Relaxed structures from a DFT study of Zr(NMe2)4 adsorbed on bare NiAl(110)

They can include metastable forms and reference structures, such as a clean host or a free molecule. Learned potentials proposed many of the starting structures, and made any amorphous part.

A slab (Al32C8H24N4Ni32Zr), relaxed in r2SCAN+rVV10 with the first 32 atoms held:
101
Lattice="11.4299 0 0 -5.7149 8.0822 0 0 0 30" pbc="T T F"
Al 1.429 0 5
Al 4.286 0 5
Al 7.144 0 5
Al 10.001 0 5
Ni 0 2.021 5
Ni 2.857 2.021 5
Ni 5.715 2.021 5
Ni 8.572 2.021 5
Al -1.429 4.041 5
Al 1.429 4.041 5
Al 4.286 4.041 5
Al 7.144 4.041 5
Ni -2.857 6.062 5
Ni 0 6.062 5
Ni 2.857 6.062 5
Ni 5.715 6.062 5
Ni 0 0 7.021
Ni 2.857 0 7.021
Ni 5.715 0 7.021
Ni 8.572 0 7.021
Al -1.429 2.021 7.021
Al 1.429 2.021 7.021
Al 4.286 2.021 7.021
Al 7.144 2.021 7.021
Ni -2.857 4.041 7.021
Ni 0 4.041 7.021
Ni 2.857 4.041 7.021
Ni 5.715 4.041 7.021
Al -4.286 6.062 7.021
Al -1.429 6.062 7.021
Al 1.429 6.062 7.021
Al 4.286 6.062 7.021
Al 4.284 0.004 9.038
Al 10.009 0.011 9.037
Ni 2.821 2.013 9.041
Ni 5.713 2.016 8.998
Ni 8.576 2.018 9.004
Al -1.428 4.039 9.021
Al 4.281 4.029 9.03
Al 7.143 4.043 9.021
Al 1.433 4.053 9.03
Ni -2.86 6.065 9.004
Ni 0.003 6.067 8.998
Ni 2.893 6.07 9.042
Al -4.295 8.071 9.036
Al 1.431 8.079 9.038
Ni 0.043 2.016 9.059
Ni 5.671 6.066 9.057
Ni 2.835 0.011 10.936
Ni 5.715 0 10.944
Ni -2.857 4.042 10.927
Ni -0.003 4.045 10.907
Ni 2.857 4.041 10.917
Ni 5.718 4.037 10.906
Ni 2.88 8.071 10.937
Ni 0 -0.001 11.002
Al 4.288 2.02 11.097
Al 7.141 2.018 11.1
Al 9.989 2.021 11.082
Al -4.276 6.061 11.078
Al -1.425 6.064 11.099
Al 1.427 6.062 11.097
Al 1.409 2.034 11.51
Al 4.305 6.048 11.512
N 1.233 2.013 13.489
N 4.485 6.07 13.488
H 8.277 0.909 13.64
H 6.26 4.901 13.647
H -2.639 7.141 13.616
Zr 11.423 0.006 13.701
H -0.533 3.194 13.664
H 4.768 3.972 13.725
H 0.966 4.116 13.71
H 3.171 1.195 13.77
H 2.538 6.863 13.774
C 0.497 3.175 14.022
C 5.236 4.918 14.021
H 3.053 2.929 14.075
H 2.682 5.134 14.094
C 2.529 1.974 14.183
C 3.193 6.098 14.19
C 8.609 1.254 14.621
H 8.483 2.348 14.644
H -2.843 5.709 14.629
C -2.948 6.806 14.608
N 9.984 0.88 14.869
N -4.307 7.208 14.898
H 0.486 3.148 15.117
H 5.265 4.956 15.115
H 2.392 1.776 15.254
H 3.332 6.307 15.259
H -2.242 7.223 15.342
H 7.936 0.825 15.38
C 10.383 1.301 16.199
C -4.67 6.804 16.243
H 0.026 1.163 16.363
H -1.266 2.367 16.356
H 6.975 5.738 16.403
H 5.694 6.952 16.436
H 9.847 0.738 16.978
H -4.106 7.368 17.002

A slab (Al32C8H24N4Ni32Zr), relaxed in r2SCAN+rVV10 with the first 32 atoms held:
101
Lattice="11.4299 0 0 -5.7149 8.0822 0 0 0 30" pbc="T T F"
Al 1.429 0 5
Al 4.286 0 5
Al 7.144 0 5
Al 10.001 0 5
Ni 0 2.021 5
Ni 2.857 2.021 5
Ni 5.715 2.021 5
Ni 8.572 2.021 5
Al -1.429 4.041 5
Al 1.429 4.041 5
Al 4.286 4.041 5
Al 7.144 4.041 5
Ni -2.857 6.062 5
Ni 0 6.062 5
Ni 2.857 6.062 5
Ni 5.715 6.062 5
Ni 0 0 7.021
Ni 2.857 0 7.021
Ni 5.715 0 7.021
Ni 8.572 0 7.021
Al -1.429 2.021 7.021
Al 1.429 2.021 7.021
Al 4.286 2.021 7.021
Al 7.144 2.021 7.021
Ni -2.857 4.041 7.021
Ni 0 4.041 7.021
Ni 2.857 4.041 7.021
Ni 5.715 4.041 7.021
Al -4.286 6.062 7.021
Al -1.429 6.062 7.021
Al 1.429 6.062 7.021
Al 4.286 6.062 7.021
Al 1.426 0.008 9.03
Al 7.148 0.006 9.029
Ni 2.861 2.02 8.994
Ni 5.715 2.016 9.001
Al 1.428 4.038 9.031
Al 4.286 4.045 9.03
Al 7.151 4.03 9.036
Al -1.435 4.052 9.036
Ni -2.897 6.054 9.05
Ni 0 6.067 9.001
Ni 2.854 6.063 8.994
Al -1.433 8.077 9.029
Al 4.289 8.074 9.03
Ni -0.039 2.03 9.056
Ni 8.612 2.028 9.05
Ni 5.754 6.053 9.056
Ni 0 0 10.917
Ni 5.715 0 10.931
Ni 8.577 0.012 10.924
Ni -0.001 4.043 10.92
Ni 2.857 4.041 10.937
Ni 5.716 4.039 10.92
Ni -2.862 8.07 10.924
Ni -2.858 4.041 10.998
Al 1.448 2.011 11.081
Al 4.28 2.018 11.116
Al 7.143 2.027 11.079
Al -1.428 6.055 11.079
Al 1.435 6.064 11.116
Al 4.267 6.071 11.082
Al -1.429 2.023 11.498
Al 7.144 6.059 11.499
N -1.397 2.191 13.476
N 7.114 5.89 13.476
H 0.27 3.504 13.626
H 5.448 4.577 13.626
H 8.679 0.575 13.719
H 6.65 1.353 13.69
H 0.683 1.786 13.722
Zr -2.854 4.041 13.703
H 5.035 6.294 13.726
H -0.93 6.739 13.69
H -2.963 7.507 13.719
C -0.068 2.539 14.007
C 5.786 5.541 14.008
H 10.354 0.188 14.082
H -4.638 7.893 14.084
C 9.593 0.969 14.166
C -3.876 7.112 14.167
C 6.455 1.812 14.661
H 5.384 2.068 14.687
H 0.336 6.024 14.689
C -0.736 6.279 14.661
N 7.279 2.979 14.889
N -1.557 5.109 14.883
H -0.088 2.575 15.101
H 5.808 5.503 15.102
H 9.41 1.167 15.231
H -3.693 6.915 15.231
H 6.631 1.045 15.432
H -0.916 7.042 15.434
C 7.028 3.497 16.222
C -1.307 4.583 16.213
H -1.793 3.616 16.366
H 5.952 3.647 16.388
H -0.231 4.434 16.378
H 7.515 4.463 16.381
H 7.386 2.805 17.001
H -1.666 5.27 16.995

A slab (Al32C8H24N4Ni32Zr), relaxed in r2SCAN+rVV10 with the first 32 atoms held:
101
Lattice="11.4299 0 0 -5.7149 8.0822 0 0 0 30" pbc="T T F"
Al 1.429 0 5
Al 4.286 0 5
Al 7.144 0 5
Al 10.001 0 5
Ni 0 2.021 5
Ni 2.857 2.021 5
Ni 5.715 2.021 5
Ni 8.572 2.021 5
Al -1.429 4.041 5
Al 1.429 4.041 5
Al 4.286 4.041 5
Al 7.144 4.041 5
Ni -2.857 6.062 5
Ni 0 6.062 5
Ni 2.857 6.062 5
Ni 5.715 6.062 5
Ni 0 0 7.021
Ni 2.857 0 7.021
Ni 5.715 0 7.021
Ni 8.572 0 7.021
Al -1.429 2.021 7.021
Al 1.429 2.021 7.021
Al 4.286 2.021 7.021
Al 7.144 2.021 7.021
Ni -2.857 4.041 7.021
Ni 0 4.041 7.021
Ni 2.857 4.041 7.021
Ni 5.715 4.041 7.021
Al -4.286 6.062 7.021
Al -1.429 6.062 7.021
Al 1.429 6.062 7.021
Al 4.286 6.062 7.021
Al 4.286 0 8.999
Al 7.142 0.02 9.036
Al 10.001 0 8.998
Ni 5.699 2.036 9
Ni 8.583 2.036 8.994
Al 1.429 4.041 9.044
Al 7.144 4.041 9.036
Ni -2.842 6.046 8.999
Ni 5.704 6.046 8.994
Al -4.284 8.063 9.036
Ni 0.044 2.021 9.05
Ni 2.816 2.021 9.058
Al -1.401 4.044 9.058
Al 4.259 4.039 9.057
Ni 0.042 6.062 9.057
Ni 2.813 6.061 9.051
Ni 5.679 0.024 10.896
Ni 8.604 0.026 10.893
Ni 5.724 4.044 10.944
Ni 8.563 4.039 10.944
Ni -2.821 8.059 10.896
Ni 5.683 8.057 10.893
Ni 0.092 4.044 11.015
Ni 2.767 4.038 11.015
Al -1.421 2.045 11.065
Al 4.278 2.046 11.091
Al 7.141 2.018 11.116
Al -1.421 6.037 11.09
Al 4.278 6.038 11.064
Al -4.284 6.065 11.114
Al 1.424 1.935 11.472
Al 1.434 6.148 11.471
N 1.398 1.744 13.467
N 1.462 6.335 13.463
H -3.124 8.072 13.636
H 0.168 0.028 13.731
H 3.495 1.51 13.744
H -0.712 1.556 13.663
H -1.715 3.531 13.684
H 4.644 4.635 13.694
H -0.639 6.535 13.732
H 3.569 6.562 13.658
H 0.245 8.068 13.662
H 2.661 8.071 13.737
Zr 1.45 4.039 13.799
C 2.558 1.023 14.016
C 0.205 1.088 14.022
C 0.291 7.029 14.02
C 2.644 7.009 14.021
C -1.588 3.864 14.714
C 4.509 4.263 14.71
H 5.13 3.358 14.8
H -2.197 4.774 14.832
N 3.118 3.964 14.979
N -0.196 4.129 15.016
H 2.495 0.981 15.11
H 0.211 1.155 15.118
H 2.64 6.936 15.117
H 0.346 7.046 15.115
H -2.006 3.099 15.386
H 4.905 5.009 15.415
C 2.975 3.37 16.298
H 3.663 2.522 16.418
C -0.066 4.663 16.359
H 1.963 2.992 16.462
H -0.754 5.506 16.509
H 0.945 5.031 16.551
H -0.302 3.908 17.124
H 3.201 4.093 17.097

A slab (Al32C8H24N4Ni32Zr), relaxed in r2SCAN+rVV10 with the first 32 atoms held:
101
Lattice="11.4299 0 0 -5.7149 8.0822 0 0 0 30" pbc="T T F"
Al 1.429 0 5
Al 4.286 0 5
Al 7.144 0 5
Al 10.001 0 5
Ni 0 2.021 5
Ni 2.857 2.021 5
Ni 5.715 2.021 5
Ni 8.572 2.021 5
Al -1.429 4.041 5
Al 1.429 4.041 5
Al 4.286 4.041 5
Al 7.144 4.041 5
Ni -2.857 6.062 5
Ni 0 6.062 5
Ni 2.857 6.062 5
Ni 5.715 6.062 5
Ni 0 0 7.021
Ni 2.857 0 7.021
Ni 5.715 0 7.021
Ni 8.572 0 7.021
Al -1.429 2.021 7.021
Al 1.429 2.021 7.021
Al 4.286 2.021 7.021
Al 7.144 2.021 7.021
Ni -2.857 4.041 7.021
Ni 0 4.041 7.021
Ni 2.857 4.041 7.021
Ni 5.715 4.041 7.021
Al -4.286 6.062 7.021
Al -1.429 6.062 7.021
Al 1.429 6.062 7.021
Al 4.286 6.062 7.021
Al 4.287 0.004 9.022
Al 9.996 0.012 9.027
Ni -0.004 2.028 8.994
Ni 2.861 2.023 9.001
Ni 8.535 2.028 9.046
Al -1.434 4.037 9.04
Al 1.434 4.047 9.04
Al 4.295 4.032 9.035
Al 7.135 4.052 9.035
Ni -2.86 6.061 9
Ni 0.004 6.056 8.996
Ni 2.894 6.056 9.044
Al -4.287 8.079 9.023
Al 1.434 8.072 9.029
Ni 5.756 2.026 9.06
Ni 5.672 6.058 9.059
Ni 0 0.007 10.904
Ni 2.858 0 10.93
Ni 8.574 0 10.916
Ni 0 4.041 10.945
Ni 8.547 4.03 10.935
Ni 2.886 4.055 10.937
Ni -0.003 8.075 10.905
Ni 5.712 4.045 11.002
Al -1.427 2.02 11.099
Al 1.426 2.024 11.093
Al 4.275 2.021 11.082
Al -4.277 6.06 11.077
Al -1.427 6.057 11.099
Al 1.43 6.063 11.099
Al 7.122 2.006 11.506
Al 4.304 6.082 11.523
N 6.948 2.025 13.486
N 4.495 6.058 13.498
H 2.49 3.201 13.605
H 6.291 7.197 13.64
H 10.53 0.068 13.743
H 5.197 0.827 13.684
Zr 5.682 4.016 13.696
H -2.683 5.021 13.658
H 0.988 7.998 13.67
H 8.873 2.877 13.763
H 2.53 5.312 13.8
C 6.236 0.846 14.014
H 8.793 1.137 14.043
C 5.272 7.194 14.028
H 2.722 7.034 14.131
C 8.249 2.08 14.17
C 3.21 6.057 14.213
H 2.661 1.721 14.553
C 2.821 2.811 14.569
C -3 5.315 14.66
H -2.913 6.412 14.723
N 4.209 3.134 14.815
N 7.078 4.879 14.93
H 6.255 0.85 15.11
H 5.316 7.147 15.121
H 8.117 2.259 15.245
H 3.355 5.838 15.279
H 2.17 3.233 15.351
H -2.288 4.883 15.38
C 4.606 2.653 16.126
H 4.376 1.584 16.24
H 5.68 2.773 16.293
C 6.698 5.231 16.285
H 5.631 5.067 16.461
H 6.902 6.292 16.487
H 4.077 3.191 16.928
H 7.258 4.644 17.03

A slab (Al32C8H24N4Ni32Zr), relaxed in rev-vdW-DF2 with the first 32 atoms held:
101
Lattice="11.5225 0 0 -5.7612 8.1476 0 0 0 30.243" pbc="T T F"
Al 1.441 0 5.041
Al 4.321 0 5.041
Al 7.202 0 5.041
Al 10.082 0 5.041
Ni 0 2.037 5.041
Ni 2.88 2.037 5.041
Ni 5.761 2.037 5.041
Ni 8.641 2.037 5.041
Al -1.441 4.074 5.041
Al 1.441 4.074 5.041
Al 4.321 4.074 5.041
Al 7.202 4.074 5.041
Ni -2.88 6.111 5.041
Ni 0 6.111 5.041
Ni 2.88 6.111 5.041
Ni 5.761 6.111 5.041
Ni 0 0 7.078
Ni 2.88 0 7.078
Ni 5.761 0 7.078
Ni 8.641 0 7.078
Al -1.441 2.037 7.078
Al 1.441 2.037 7.078
Al 4.321 2.037 7.078
Al 7.202 2.037 7.078
Ni -2.88 4.074 7.078
Ni 0 4.074 7.078
Ni 2.88 4.074 7.078
Ni 5.761 4.074 7.078
Al -4.321 6.111 7.078
Al -1.441 6.111 7.078
Al 1.441 6.111 7.078
Al 4.321 6.111 7.078
Al 4.319 0.004 9.114
Al 10.093 0.007 9.115
Ni 0.039 2.032 9.123
Ni 2.849 2.03 9.105
Ni 5.758 2.033 9.07
Ni 8.647 2.031 9.077
Al -1.442 4.074 9.095
Al 1.446 4.082 9.103
Al 4.315 4.067 9.104
Al 7.203 4.075 9.095
Ni -2.887 6.118 9.077
Ni 0.003 6.116 9.069
Ni 2.912 6.12 9.107
Ni 5.723 6.117 9.125
Al -4.332 8.142 9.115
Al 1.442 8.145 9.114
Ni 2.852 0.014 11.03
Ni 5.761 0 11.039
Ni -2.881 4.074 11.022
Ni 0.001 4.079 10.993
Ni 2.879 4.074 11.009
Ni 5.762 4.069 10.994
Ni 2.906 8.135 11.028
Ni 0.002 0.002 11.109
Al 4.317 2.037 11.197
Al 7.198 2.035 11.2
Al 10.078 2.04 11.178
Al -4.316 6.107 11.181
Al -1.437 6.113 11.195
Al 1.442 6.111 11.197
Al 1.42 2.055 11.626
Al 4.342 6.096 11.618
N 1.237 2.023 13.613
N 4.515 6.127 13.606
H 8.481 0.991 13.7
H -0.546 3.199 13.742
H -2.617 7.239 13.669
H 4.752 4.01 13.834
H 6.274 4.918 13.763
Zr -5.742 8.132 13.811
H 3.2 1.236 13.887
H 0.958 4.131 13.868
H 2.575 6.97 13.867
C 0.477 3.175 14.144
C 5.241 4.953 14.138
H 3.045 2.975 14.221
H 2.669 5.223 14.178
C 2.535 2 14.313
C 3.209 6.179 14.291
C 8.776 1.296 14.716
H -2.781 5.774 14.668
C -2.917 6.876 14.663
H 8.684 2.402 14.769
N 10.127 0.864 15.022
N -4.289 7.24 14.963
H 0.422 3.125 15.246
H 5.266 4.983 15.242
H 8.042 0.865 15.428
H 2.399 1.784 15.39
H 3.338 6.376 15.372
H -2.215 7.303 15.41
C -4.641 6.803 16.306
C 10.476 1.229 16.387
H 7.107 5.728 16.444
H 5.809 6.941 16.514
H 0.02 1.06 16.596
H -1.251 2.302 16.573
H 9.884 0.652 17.127
H -4.069 7.36 17.077

A slab (Al32C8H24N4Ni32Zr), relaxed in vdW-DF2 with the first 32 atoms held:
101
Lattice="11.7522 0 0 -5.8761 8.3101 0 0 0 30.846" pbc="T T F"
Al 1.469 0 5.141
Al 4.407 0 5.141
Al 7.346 0 5.141
Al 10.283 0 5.141
Ni 0 2.078 5.141
Ni 2.938 2.078 5.141
Ni 5.876 2.078 5.141
Ni 8.814 2.078 5.141
Al -1.469 4.155 5.141
Al 1.469 4.155 5.141
Al 4.407 4.155 5.141
Al 7.346 4.155 5.141
Ni -2.938 6.233 5.141
Ni 0 6.233 5.141
Ni 2.938 6.233 5.141
Ni 5.876 6.233 5.141
Ni 0 0 7.219
Ni 2.938 0 7.219
Ni 5.876 0 7.219
Ni 8.814 0 7.219
Al -1.469 2.078 7.219
Al 1.469 2.078 7.219
Al 4.407 2.078 7.219
Al 7.346 2.078 7.219
Ni -2.938 4.155 7.219
Ni 0 4.155 7.219
Ni 2.938 4.155 7.219
Ni 5.876 4.155 7.219
Al -4.407 6.233 7.219
Al -1.469 6.233 7.219
Al 1.469 6.233 7.219
Al 4.407 6.233 7.219
Ni 5.871 2.075 9.244
Ni 0.004 6.237 9.244
Ni 2.959 6.242 9.249
Al 1.443 0.003 9.328
Al 4.401 0.001 9.313
Al 7.351 -0.001 9.313
Ni 0.024 2.069 9.271
Ni 2.916 2.069 9.251
Ni 8.829 2.065 9.255
Al -1.47 4.159 9.292
Al 1.479 4.157 9.296
Al 4.396 4.154 9.295
Al 7.345 4.152 9.293
Ni -2.953 6.246 9.255
Ni 5.852 6.242 9.269
Al 4.432 8.308 9.327
Ni 0.025 4.151 11.233
Ni 5.847 4.162 11.234
Ni 2.891 0.03 11.276
Ni 5.876 0.001 11.28
Ni -2.939 4.156 11.263
Ni 2.939 4.156 11.263
Ni 2.986 8.28 11.277
Al -1.46 2.087 11.402
Al 4.394 2.078 11.418
Al 7.34 2.078 11.424
Al -1.466 6.235 11.428
Al 1.482 6.234 11.418
Al 7.333 6.226 11.401
Ni 5.873 8.308 11.445
Al 1.45 2.109 11.99
Al 4.421 6.2 12.002
N 1.29 2.063 13.995
N 4.582 6.254 14.005
H 8.636 0.99 14.055
H -2.855 7.252 14.083
Zr 11.732 0.018 14.216
H -0.453 3.306 14.168
H 6.345 5.037 14.164
H 3.231 1.202 14.277
H 4.835 4.141 14.326
H 1.071 4.184 14.289
H 2.621 7.069 14.287
H 3.157 2.936 14.594
C 0.563 3.251 14.556
C 5.335 5.084 14.57
H 2.746 5.344 14.639
C 2.611 1.993 14.697
C 3.266 6.304 14.717
C 8.904 1.339 15.051
H 8.793 2.434 15.064
C -3.121 6.955 15.098
H -3.05 5.857 15.154
N 10.278 0.941 15.399
N -4.474 7.418 15.447
H 0.52 3.19 15.648
H 5.397 5.163 15.66
H 8.178 0.92 15.766
H 2.471 1.794 15.767
H 3.409 6.529 15.782
H -2.369 7.375 15.783
C 10.588 1.374 16.774
C -4.783 7.058 16.842
H -1.373 2.445 16.902
H -0.113 1.214 17.019
H 7.151 5.988 17.018
H 5.925 7.256 17.086
H 9.979 0.828 17.511
H -4.152 7.618 17.549
